Relaxed crystal structures

GaSb2Te (P4/mmm), relaxed in r2SCAN+rVV10:
{"group": "P4/mmm", "cell": {"a": 4.275, "c": 5.971}, "sites": [["Ga", "1a", 0, 0, 0], ["Sb", "1b", 0, 0, 0.5], ["Sb", "1d", 0.5, 0.5, 0.5], ["Te", "1c", 0.5, 0.5, 0]]}

InAs2Te (P4/mmm), relaxed in r2SCAN+rVV10:
{"group": "P4/mmm", "cell": {"a": 4.138, "c": 5.709}, "sites": [["In", "1a", 0, 0, 0], ["As", "1b", 0, 0, 0.5], ["As", "1d", 0.5, 0.5, 0.5], ["Te", "1c", 0.5, 0.5, 0]]}

AlSb2Te (P4/mmm), relaxed in r2SCAN+rVV10:
{"group": "P4/mmm", "cell": {"a": 4.253, "c": 6.002}, "sites": [["Al", "1a", 0, 0, 0], ["Sb", "1b", 0, 0, 0.5], ["Sb", "1d", 0.5, 0.5, 0.5], ["Te", "1c", 0.5, 0.5, 0]]}

GaBi2Te (P4/mmm), relaxed in r2SCAN+rVV10:
{"group": "P4/mmm", "cell": {"a": 4.458, "c": 6.107}, "sites": [["Ga", "1a", 0, 0, 0], ["Bi", "1b", 0, 0, 0.5], ["Bi", "1d", 0.5, 0.5, 0.5], ["Te", "1c", 0.5, 0.5, 0]]}

InBi2Te (P4/mmm), relaxed in r2SCAN+rVV10:
{"group": "P4/mmm", "cell": {"a": 4.524, "c": 6.248}, "sites": [["In", "1a", 0, 0, 0], ["Bi", "1b", 0, 0, 0.5], ["Bi", "1d", 0.5, 0.5, 0.5], ["Te", "1c", 0.5, 0.5, 0]]}

TlBi2Te (P4/mmm), relaxed in r2SCAN+rVV10:
{"group": "P4/mmm", "cell": {"a": 4.594, "c": 6.25}, "sites": [["Tl", "1a", 0, 0, 0], ["Bi", "1b", 0, 0, 0.5], ["Bi", "1d", 0.5, 0.5, 0.5], ["Te", "1c", 0.5, 0.5, 0]]}
